Monoclinic V5Pd from first principles

The starting structure is a guess, made by putting other elements into another crystal's structure, and relaxing or resizing it with learned potentials.

The geometry is from r2SCAN (our DFT code, 500 eV cutoff) under symmetry constraints. Values from the hybrid HSE06 (our DFT code), PBEsol (our DFT code) and the machine-learned potential PET-OMAD-S follow a separate relaxation.

Computing times, on virtual CPUs of a shared Intel Xeon server
Method | k-points | One run
r2SCAN (our DFT code) | 13×13×7 | 2.8 min on 1 CPU
r2SCAN (GPAW) | 13×13×7 | not given
PBEsol (our DFT code) | 13×13×7 | 1.8 min on 1 CPU
r2SCAN+rVV10 (our DFT code) | 13×13×7 | 1.8 min on 1 CPU
HSE06 (our DFT code) | 11×11×6 | 76 s on 8 CPUs
PET-OMAD-S | n/a | under 1 s on 1 CPU
One run is the wall time to compute the 6-atom cell from scratch, at fixed geometry with those k-points, plus any analysis of its bands, orbitals and charges, which differs between methods.

HSE06 tends to make a metal's bands too wide and its moments too large, so a GGA is often nearer to measurement. The density of states is a broadened average over interpolated bands, and can be 20% or more from the value at the Fermi level itself.

The crystal is monoclinic (C2/m). Its primitive cell in fractional coordinates:
a, b, c = 4.951, 4.951, 5.936 Å; α, β, γ = 107.72°, 107.72°, 35.78°
V 0 0 0
V 0.3273 0.3273 0.6733
V 0.6727 0.6727 0.3267
V 0.3309 0.3309 0.156
V 0.6691 0.6691 0.844
Pd 0 0 0.5

At 0 K, PBEsol finds no imaginary vibration at the zone centre.

Property | r2SCAN | HSE06 | PBEsol | PET-OMAD-S
Formation energy (eV/atom) | −0.130 | −0.170 | −0.129 | −0.117
Volume per atom (Å³) | 13.44 | 13.24 | 13.17 | 13.17
Bulk modulus (GPa) | n/a | n/a | 209 | 188
Density of states at E_F (states/eV per atom) | 0.85 | 0.56 | 0.91 | n/a
Shear modulus (GPa) | n/a | n/a | 72 | 59
Debye temperature from elasticity (K) | n/a | n/a | 437 | 394
Highest phonon at Γ (cm⁻¹) | n/a | n/a | 327 | 310

It has no band gap in r2SCAN, and the states at the Fermi level are mainly V d. It has none in HSE06 either.